Relaxed point defects in INa5O6 (C2/m)

Each is one defect in a periodic cell, named by the atoms that it adds and removes. Nearby atoms may have rearranged, and its site needn't be the most stable one. Unless it was free, the lattice is the bulk crystal's, which may come from another functional.

One O vacancy (I6Na30O35, charge +2), loosely relaxed in r2SCAN+rVV10:
71
Lattice="0 -9.7038 0 8.5358 -4.8519 0.0049 -4.0118 0 10.4419" pbc="T T T"
I 0.013 -9.706 0.029
Na 5.695 -6.407 0.014
Na 5.696 -3.303 0.013
O 1.295 -4.852 1.04
O 6.328 -10.993 1.117
O 6.324 -8.419 1.123
O 3.613 -6.204 1.114
O 6.997 -4.852 1.099
O 3.614 -3.5 1.115
O 0.77 -8.359 1.154
O 0.771 -1.347 1.155
Na 1.834 -6.514 2.625
Na 4.642 -4.853 2.647
Na 1.836 -3.19 2.625
Na 7.428 -9.705 2.73
Na -0.965 -8.052 2.676
Na -0.964 -1.654 2.677
Na 4.723 -11.595 2.773
Na 4.719 -7.815 2.771
Na 1.518 -9.704 2.854
O 5.778 -13.216 4.1
O 2.907 -11.048 4.062
O 5.216 -9.705 4.056
O 2.907 -8.361 4.063
O 0.078 -6.201 4.098
O 5.778 -6.194 4.1
O 0.078 -3.503 4.096
O -0.437 -9.705 4.182
O 2.398 -4.853 4.16
Na 6.528 -11.315 5.221
I -2.003 -9.706 5.233
I 3.68 -9.706 5.184
Na 0.827 -8.078 5.247
Na 6.528 -8.095 5.22
Na 3.672 -6.448 5.221
I 0.838 -4.851 5.218
Na 3.673 -3.257 5.221
Na 0.826 -1.628 5.246
O 4.459 -11.05 6.281
O 2.132 -9.705 6.278
O -1.257 -8.354 6.349
O 4.458 -8.36 6.279
O -0.736 -4.852 6.258
O 4.965 -4.852 6.283
O -1.256 -1.354 6.35
O 1.594 -6.199 6.351
O 1.594 -3.506 6.351
Na 2.698 -11.475 7.694
Na 2.698 -7.935 7.693
Na -2.911 -4.852 7.721
Na 5.527 -12.901 7.824
Na -0.208 -9.705 7.816
Na -0.2 -6.471 7.772
Na 5.527 -6.509 7.823
Na 2.713 -4.853 7.822
Na -0.199 -3.233 7.773
O 3.375 -9.704 9.283
O -1.906 -6.196 9.296
O -1.906 -3.508 9.294
O 3.782 -13.205 9.352
O 0.887 -11.004 9.415
O -2.416 -9.706 9.427
O 0.883 -8.408 9.411
O 3.782 -6.205 9.351
O 0.407 -4.854 9.374
I 1.881 -9.702 10.287
Na -1.253 -8.015 10.433
Na -3.901 -6.501 10.424
I -1.157 -4.851 10.422
Na -3.899 -3.203 10.423
Na -1.252 -1.689 10.434

One interstitial O atom (I6Na30O37, charge -2), loosely relaxed in r2SCAN+rVV10:
73
Lattice="0 -9.7038 0 8.5358 -4.8519 0.0049 -4.0118 0 10.4419" pbc="T T T"
Na 2.812 -11.276 0.042
I 5.672 -9.702 0.019
I 0.036 -9.609 0.05
Na 2.845 -8.059 0.022
Na 5.609 -6.457 0.076
O 1.289 -4.814 1.03
O 6.436 -11.044 1.135
O 4.127 -9.697 1.096
O 6.423 -8.355 1.143
O 3.591 -6.163 1.118
O 3.62 -3.487 1.105
O 0.826 -8.214 1.222
O 6.853 -4.788 1.191
O 0.865 -1.453 1.28
Na 4.88 -4.841 2.487
Na 4.684 -11.452 2.563
Na 1.876 -9.7 2.59
Na -0.971 -7.979 2.591
Na 4.681 -7.995 2.633
Na 1.833 -6.494 2.591
Na 1.827 -3.159 2.586
Na -0.967 -1.64 2.564
Na 7.387 -9.692 2.679
O 5.828 -13.185 4.047
O 2.961 -11.113 4.042
O 0.031 -6.188 4.048
O 5.282 -9.773 4.065
O -0.377 -9.681 4.104
O 2.959 -8.391 4.083
O 5.828 -6.195 4.068
O 0.051 -3.503 4.07
O 2.366 -4.875 4.168
I 3.731 -9.775 5.152
I -1.934 -9.681 5.154
Na 0.886 -8.103 5.182
Na 6.512 -8.076 5.192
Na -1.998 -6.483 5.209
I 0.786 -4.855 5.192
Na 3.692 -3.314 5.208
Na 0.868 -1.624 5.16
Na 3.661 -6.461 5.514
O 2.166 -9.785 6.21
O 4.499 -8.483 6.245
O 5.089 -4.819 6.209
O 4.473 -11.123 6.286
O -1.167 -8.339 6.286
O 1.461 -6.198 6.3
O -0.783 -4.818 6.259
O 1.556 -3.513 6.31
O -1.147 -1.331 6.266
Na 5.48 -12.952 7.812
Na 2.713 -11.412 7.841
Na 5.511 -9.693 7.818
Na 2.603 -8.238 7.795
Na -0.189 -6.55 7.822
Na -0.154 -3.141 7.805
Na -0.308 -9.675 7.936
O 3.773 -6.479 7.89
Na -2.691 -1.597 7.881
Na 2.414 -4.826 7.999
O 3.691 -13.02 9.216
O 0.904 -11.044 9.33
O -2.221 -9.621 9.29
O 0.889 -8.368 9.348
O 3.359 -6.463 9.305
O -1.916 -6.157 9.308
O -1.904 -3.471 9.292
O 3.216 -9.716 9.404
O 0.387 -4.83 9.359
Na 1.716 -12.929 10.426
Na 4.519 -11.289 10.438
Na 4.511 -8.046 10.428
I -1.166 -4.815 10.43
